Relaxed crystal structures

W5Mo11 (Pm), relaxed in r2SCAN:
{"group": "Pm", "cell": {"a": 6.312, "b": 6.314, "c": 6.311, "beta": 90.01}, "sites": [["W", "1a", 0, 0, 0], ["W", "1a", 0.4993, 0, 0.9999], ["W", "1b", 0, 0.5, 0.4992], ["W", "2c", 0.7494, 0.2502, 0.7494], ["Mo", "1a", 0.4992, 0, 0.4992], ["Mo", "1a", 0.9998, 0, 0.4993], ["Mo", "1b", 0.4994, 0.5, 0.4994], ["Mo", "1b", 0.4993, 0.5, 0.9999], ["Mo", "1b", 0.9998, 0.5, 0.9998], ["Mo", "2c", 0.2497, 0.2501, 0.2496], ["Mo", "2c", 0.2497, 0.2501, 0.7494], ["Mo", "2c", 0.7494, 0.2501, 0.2497]]}

MoSi2 (I4/mmm), relaxed in r2SCAN:
{"group": "I4/mmm", "cell": {"a": 3.202, "c": 7.817}, "sites": [["Mo", "2a", 0, 0, 0], ["Si", "4e", 0, 0, 0.3353]]}

Mo2AlB2 (I-4m2), relaxed in r2SCAN:
{"group": "I-4m2", "cell": {"a": 3.142, "c": 22.403}, "sites": [["Mo", "4f", 0, 0.5, 0.0393], ["Mo", "4e", 0, 0, 0.3507], ["B", "4f", 0, 0.5, 0.928], ["B", "4e", 0, 0, 0.1156], ["Al", "4e", 0, 0, 0.218]]}

Mo2GaB2 (I-4m2), relaxed in r2SCAN:
{"group": "I-4m2", "cell": {"a": 3.159, "c": 22.218}, "sites": [["Mo", "4f", 0, 0.5, 0.0392], ["Mo", "4e", 0, 0, 0.3507], ["B", "4f", 0, 0.5, 0.9274], ["B", "4e", 0, 0, 0.1157], ["Ga", "4e", 0, 0, 0.2197]]}

Mo2GaB2 (Pmmn), relaxed in r2SCAN:
{"group": "Pmmn", "origin": 2, "cell": {"a": 3.127, "b": 3.181, "c": 11.133}, "sites": [["Mo", "2a", 0.25, 0.25, 0.0785], ["Mo", "2b", 0.25, 0.75, 0.701], ["B", "2a", 0.25, 0.25, 0.8544], ["B", "2b", 0.25, 0.75, 0.231], ["Ga", "2b", 0.25, 0.75, 0.4392]]}

Mo4GaAlB4 (P2/c), relaxed in r2SCAN:
{"group": "P2/c", "cell": {"a": 4.444, "b": 11.175, "c": 4.452, "beta": 90.98}, "sites": [["Mo", "4g", 0.2491, 0.0783, -0.0008], ["Mo", "2e", 0, 0.6998, 0.25], ["Mo", "2f", 0.5, 0.2976, 0.25], ["B", "4g", 0.2506, 0.855, -0.0001], ["B", "2e", 0, 0.2318, 0.25], ["B", "2f", 0.5, 0.7698, 0.25], ["Al", "2e", 0, 0.437, 0.25], ["Ga", "2f", 0.5, 0.5611, 0.25]]}

W3Mo3Ga2 (P4mm), relaxed in r2SCAN:
{"group": "P4mm", "cell": {"a": 3.196, "c": 12.136}, "sites": [["Ga", "1a", 0, 0, 0.0587], ["Mo", "1b", 0.5, 0.5, 0.1837], ["W", "1a", 0, 0, 0.3022], ["Mo", "1b", 0.5, 0.5, 0.4365], ["W", "1a", 0, 0, 0.5602], ["W", "1b", 0.5, 0.5, 0.6948], ["Mo", "1a", 0, 0, 0.8135], ["Ga", "1b", 0.5, 0.5, 0.9384]]}

Mo4GaB4 (Immm), relaxed in r2SCAN:
{"group": "Immm", "cell": {"a": 3.087, "b": 3.16, "c": 19.811}, "sites": [["Ga", "2a", 0, 0, 0], ["Mo", "4i", 0, 0, 0.4174], ["Mo", "4j", 0.5, 0, 0.2943], ["B", "4i", 0, 0, 0.1185], ["B", "4j", 0.5, 0, 0.1676]]}

Mo16Ga5Al7B16 (Cmm2), relaxed in r2SCAN:
{"group": "Cmm2", "cell": {"a": 6.17, "b": 6.366, "c": 25.407}, "sites": [["Ga", "2a", 0, 0, 0.0268], ["Ga", "2b", 0, 0.5, 0.0268], ["Mo", "4c", 0.25, 0.25, 0.088], ["B", "2a", 0, 0, 0.1192], ["B", "2b", 0, 0.5, 0.1192], ["B", "4d", 0.25, 0, 0.1568], ["Mo", "4e", 0, 0.25, 0.1847], ["Al", "4d", 0.25, 0, 0.2494], ["Mo", "4e", 0, 0.2502, 0.3141], ["B", "4d", 0.2497, 0, 0.3419], ["B", "2a", 0, 0, 0.3795], ["B", "2b", 0, 0.5, 0.3801], ["Mo", "4c", 0.25, 0.25, 0.4109], ["Ga", "2a", 0, 0, 0.4723], ["Al", "2b", 0, 0.5, 0.4709], ["Al", "4c", 0.25, 0.25, 0.5276], ["Mo", "2a", 0, 0, 0.5885], ["Mo", "2b", 0, 0.5, 0.5876], ["B", "4c", 0.25, 0.25, 0.6189], ["B", "4e", 0, 0.2498, 0.6572], ["Mo", "4d", 0.2504, 0, 0.6848], ["Al", "4e", 0, 0.2496, 0.7495], ["Mo", "4d", 0.25, 0, 0.8142], ["B", "4e", 0, 0.25, 0.842], ["B", "4c", 0.25, 0.25, 0.8797], ["Mo", "2a", 0, 0, 0.9109], ["Mo", "2b", 0, 0.5, 0.9109], ["Ga", "4c", 0.25, 0.25, 0.9721]]}

Mo2GeB2 (Pmmn), relaxed in r2SCAN:
{"group": "Pmmn", "origin": 2, "cell": {"a": 3.123, "b": 3.199, "c": 11.225}, "sites": [["Mo", "2a", 0.25, 0.25, 0.081], ["Mo", "2b", 0.25, 0.75, 0.6947], ["B", "2a", 0.25, 0.25, 0.8598], ["B", "2b", 0.25, 0.75, 0.2253], ["Ge", "2b", 0.25, 0.75, 0.4314]]}

Mo2GeB2 (Pmmn), relaxed in r2SCAN:
{"group": "Pmmn", "origin": 2, "cell": {"a": 3.045, "b": 3.122, "c": 13.036}, "sites": [["Mo", "2a", 0.25, 0.25, 0.0675], ["Mo", "2b", 0.25, 0.75, 0.7433], ["B", "2a", 0.25, 0.25, 0.8739], ["B", "2b", 0.25, 0.75, 0.2024], ["Ge", "2b", 0.25, 0.75, 0.3973]]}

Mo16Ga5Al7B16 (Cmm2), relaxed in r2SCAN:
{"group": "Cmm2", "cell": {"a": 6.23, "b": 6.388, "c": 25.065}, "sites": [["Ga", "4e", 0, 0.2499, 0.0271], ["Mo", "4d", 0.2503, 0, 0.0888], ["B", "4e", 0, 0.2498, 0.12], ["B", "4c", 0.25, 0.25, 0.1568], ["Mo", "2a", 0, 0, 0.1876], ["Mo", "2b", 0, 0.5, 0.1886], ["Al", "4c", 0.25, 0.25, 0.2489], ["Ga", "2a", 0, 0, 0.3041], ["Al", "2b", 0, 0.5, 0.3054], ["Mo", "4c", 0.25, 0.25, 0.3666], ["B", "2a", 0, 0, 0.397], ["B", "2b", 0, 0.5, 0.3965], ["B", "4d", 0.2496, 0, 0.4351], ["Mo", "4e", 0, 0.25, 0.4646], ["Mo", "4d", 0.2498, 0, 0.5345], ["B", "4e", 0, 0.2499, 0.5639], ["B", "4c", 0.25, 0.25, 0.6026], ["Mo", "2a", 0, 0, 0.6326], ["Mo", "2b", 0, 0.5, 0.6326], ["Al", "4c", 0.25, 0.25, 0.6942], ["Al", "2a", 0, 0, 0.7512], ["Al", "2b", 0, 0.5, 0.7512], ["Mo", "4c", 0.25, 0.25, 0.8118], ["B", "2a", 0, 0, 0.8432], ["B", "2b", 0, 0.5, 0.8432], ["B", "4d", 0.25, 0, 0.88], ["Mo", "4e", 0, 0.25, 0.9111], ["Ga", "4d", 0.25, 0, 0.9728]]}

Mo16Ga5Al7B16 (Cmm2), relaxed in r2SCAN:
{"group": "Cmm2", "cell": {"a": 6.242, "b": 6.355, "c": 25.348}, "sites": [["Ga", "4c", 0.25, 0.25, 0], ["Ga", "2a", 0, 0, 0.056], ["Al", "2b", 0, 0.5, 0.0566], ["Mo", "4c", 0.25, 0.25, 0.1186], ["B", "2a", 0, 0, 0.1486], ["B", "2b", 0, 0.5, 0.1475], ["B", "4d", 0.2499, 0, 0.186], ["Mo", "4e", 0, 0.2502, 0.2155], ["Mo", "4d", 0.2496, 0, 0.2842], ["B", "4e", 0, 0.25, 0.3136], ["B", "4c", 0.25, 0.25, 0.352], ["Mo", "2a", 0, 0, 0.3813], ["Mo", "2b", 0, 0.5, 0.3813], ["Al", "4c", 0.25, 0.25, 0.4432], ["Ga", "2a", 0, 0, 0.4999], ["Ga", "2b", 0, 0.5, 0.4999], ["Al", "4c", 0.25, 0.25, 0.5567], ["Mo", "2a", 0, 0, 0.6185], ["Mo", "2b", 0, 0.5, 0.6185], ["B", "4c", 0.25, 0.25, 0.6479], ["B", "4e", 0, 0.25, 0.6863], ["Mo", "4d", 0.25, 0, 0.7156], ["Mo", "4e", 0, 0.2502, 0.7843], ["B", "4d", 0.2501, 0, 0.8137], ["B", "2a", 0, 0, 0.852], ["B", "2b", 0, 0.5, 0.8522], ["Mo", "4c", 0.25, 0.25, 0.8816], ["Al", "2a", 0, 0, 0.9424], ["Al", "2b", 0, 0.5, 0.9438]]}
